Relaxed crystal structures

ErCrF6 (Fm-3m), relaxed in r2SCAN+U:
{"group": "Fm-3m", "cell": {"a": 8.092}, "sites": [["Er", "4a", 0, 0, 0], ["Cr", "4b", 0.5, 0.5, 0.5], ["F", "24e", 0.2643, 0, 0]]}

CeMoF6 (P312), relaxed in r2SCAN+U:
{"group": "P312", "cell": {"a": 5.352, "c": 5.345}, "sites": [["Ce", "1a", 0, 0, 0], ["Mo", "1d", "1/3", "2/3", 0.5], ["F", "6l", 0.0321, 0.3577, 0.2637]]}

ErCrF6 (P312), relaxed in r2SCAN+U:
{"group": "P312", "cell": {"a": 5.062, "c": 4.85}, "sites": [["Er", "1a", 0, 0, 0], ["Cr", "1d", "1/3", "2/3", 0.5], ["F", "6l", 0.0353, 0.357, 0.2659]]}

ErMoF6 (Fm-3m), relaxed in r2SCAN+U:
{"group": "Fm-3m", "cell": {"a": 8.399}, "sites": [["Er", "4a", 0, 0, 0], ["Mo", "4b", 0.5, 0.5, 0.5], ["F", "24e", 0.2546, 0, 0]]}

CeCrF6 (Fm-3m), relaxed in r2SCAN+U:
{"group": "Fm-3m", "cell": {"a": 8.419}, "sites": [["Ce", "4a", 0, 0, 0], ["Cr", "4b", 0.5, 0.5, 0.5], ["F", "24e", 0.2732, 0, 0]]}

PrCrF6 (Fm-3m), relaxed in r2SCAN+U:
{"group": "Fm-3m", "cell": {"a": 8.429}, "sites": [["Pr", "4a", 0, 0, 0], ["Cr", "4b", 0.5, 0.5, 0.5], ["F", "24e", 0.2735, 0, 0]]}

CeMoF6 (Fm-3m), relaxed in r2SCAN+U:
{"group": "Fm-3m", "cell": {"a": 8.735}, "sites": [["Ce", "4a", 0, 0, 0], ["Mo", "4b", 0.5, 0.5, 0.5], ["F", "24e", 0.2639, 0, 0]]}

CeCrF6 (P312), relaxed in r2SCAN+U:
{"group": "P312", "cell": {"a": 5.246, "c": 5.053}, "sites": [["Ce", "1a", 0, 0, 0], ["Cr", "1d", "1/3", "2/3", 0.5], ["F", "6l", 0.0413, 0.3713, 0.276]]}

ErMoF6 (P312), relaxed in r2SCAN+U:
{"group": "P312", "cell": {"a": 5.188, "c": 5.114}, "sites": [["Er", "1a", 0, 0, 0], ["Mo", "1d", "1/3", "2/3", 0.5], ["F", "6l", 0.0266, 0.3435, 0.2532]]}
